Relaxed point defects in Mn4Al11 (P-1)

Each is one defect in a periodic cell, named by the atoms that it adds and removes. Nearby atoms may have rearranged, and its site needn't be the most stable one. Unless it was free, the lattice is the bulk crystal's, which may come from another functional.

One Mn vacancy (Al44Mn15, net moment 4.5 μB), relaxed in r2SCAN:
59
Lattice="10.198 -0.005 0.0423 -3.2154 8.3718 5.0245 3.3027 -0.2443 9.8679" pbc="T T T"
Al 0.018 0.004 0.016
Mn 1.407 1.019 1.709
Mn 6.507 1.067 1.735
Al 3.868 0.997 2.396
Al 8.967 1.035 2.422
Al 0.447 3.034 2.981
Al 5.482 3.092 2.991
Mn 7.97 3.345 3.433
Al 1.705 0.967 4.221
Al 6.815 0.973 4.234
Al -0.62 5.146 4.233
Al 4.321 5.154 4.182
Al 6.97 5.663 4.698
Al 1.854 5.87 4.837
Al 4.205 -0.072 4.942
Al 4.113 2.592 5.211
Al 9.311 2.551 5.325
Al 1.628 3.126 5.758
Al 6.714 3.059 5.787
Al -0.702 7.27 5.779
Al 4.389 7.266 5.784
Mn 3.226 4.913 6.585
Mn 8.304 4.889 6.617
Mn 5.595 0.928 6.652
Mn 10.688 0.922 6.682
Al 0.603 5.18 7.108
Al 5.716 5.199 7.066
Al 2.957 0.913 7.286
Al 8.031 0.9 7.294
Al 2.247 7.216 7.59
Al 7.341 7.216 7.644
Al 4.552 2.957 7.825
Al 9.653 2.921 7.915
Mn 1.967 3.226 8.338
Mn -0.402 7.212 8.295
Mn 4.698 7.204 8.303
Mn 7.054 3.212 8.354
Al 3.524 5.074 9.121
Al 5.878 0.914 9.178
Al 11.043 0.857 9.182
Al 8.634 5.077 9.162
Al 6.071 5.501 9.638
Al 0.996 5.602 9.662
Al 8.414 -0.097 9.858
Al 6.097 8.206 10.017
Al 3.4 2.479 10.245
Al 8.431 2.554 10.316
Al 3.481 7.146 10.727
Al 11.017 2.932 10.761
Al 8.599 7.141 10.762
Al 5.934 2.902 10.995
Mn 7.457 4.833 11.523
Mn 2.381 4.773 11.552
Al 9.932 5.049 12.015
Al 4.877 5.115 12.034
Al 1.344 7.104 12.544
Al 6.47 7.109 12.602
Mn 3.797 7.101 13.254
Mn 8.915 7.078 13.266

One Al vacancy (Al43Mn16, net moment 7.1 μB), relaxed in r2SCAN:
59
Lattice="10.198 -0.005 0.0423 -3.2154 8.3718 5.0245 3.3027 -0.2443 9.8679" pbc="T T T"
Mn 6.518 1.058 1.725
Mn 1.492 0.947 1.789
Al 3.897 1.033 2.361
Al 8.97 0.956 2.445
Al 0.286 3.045 2.629
Al 5.466 3.049 3.014
Mn 2.828 3.341 3.39
Mn 7.969 3.322 3.394
Al 1.656 0.999 4.241
Al 6.82 0.951 4.225
Al -0.628 5.105 4.209
Al 4.454 5.188 4.237
Al 1.896 5.715 4.696
Al 7.009 5.838 4.76
Al 4.207 -0.091 4.93
Al 9.342 2.492 5.222
Al 4.202 2.639 5.391
Al 1.626 3.106 5.743
Al -0.747 7.235 5.719
Al 6.794 3.058 5.765
Al 4.446 7.291 5.798
Mn 10.661 0.925 6.634
Mn 3.203 4.907 6.628
Mn 8.31 4.897 6.603
Mn 5.612 0.928 6.652
Al 5.683 5.105 7.05
Al 0.609 5.199 7.033
Al 2.901 0.9 7.208
Al 8.063 0.892 7.298
Al 2.257 7.21 7.62
Al 7.288 7.162 7.566
Al 9.625 2.951 7.84
Al 4.512 2.845 8.046
Mn -0.45 7.233 8.246
Mn 1.951 3.184 8.294
Mn 4.686 7.161 8.3
Mn 7.048 3.206 8.354
Al 10.913 0.864 9.12
Al 5.968 0.837 9.175
Al 3.5 4.983 9.225
Al 8.606 5.068 9.151
Al 0.953 5.545 9.623
Al 6.054 5.494 9.611
Al 3.279 0.157 9.8
Al 8.41 -0.215 9.898
Al 6.088 8.161 10.002
Al 8.487 2.537 10.3
Al 5.742 2.914 10.698
Al 3.454 7.138 10.708
Al 11.305 2.837 10.756
Al 8.598 7.139 10.763
Mn 7.41 4.761 11.546
Mn 2.282 4.898 11.576
Al 9.928 5.016 12.018
Al 4.806 5.081 11.986
Al 1.306 7.135 12.572
Al 6.444 7.095 12.574
Mn 3.787 7.089 13.219
Mn 8.894 7.1 13.264
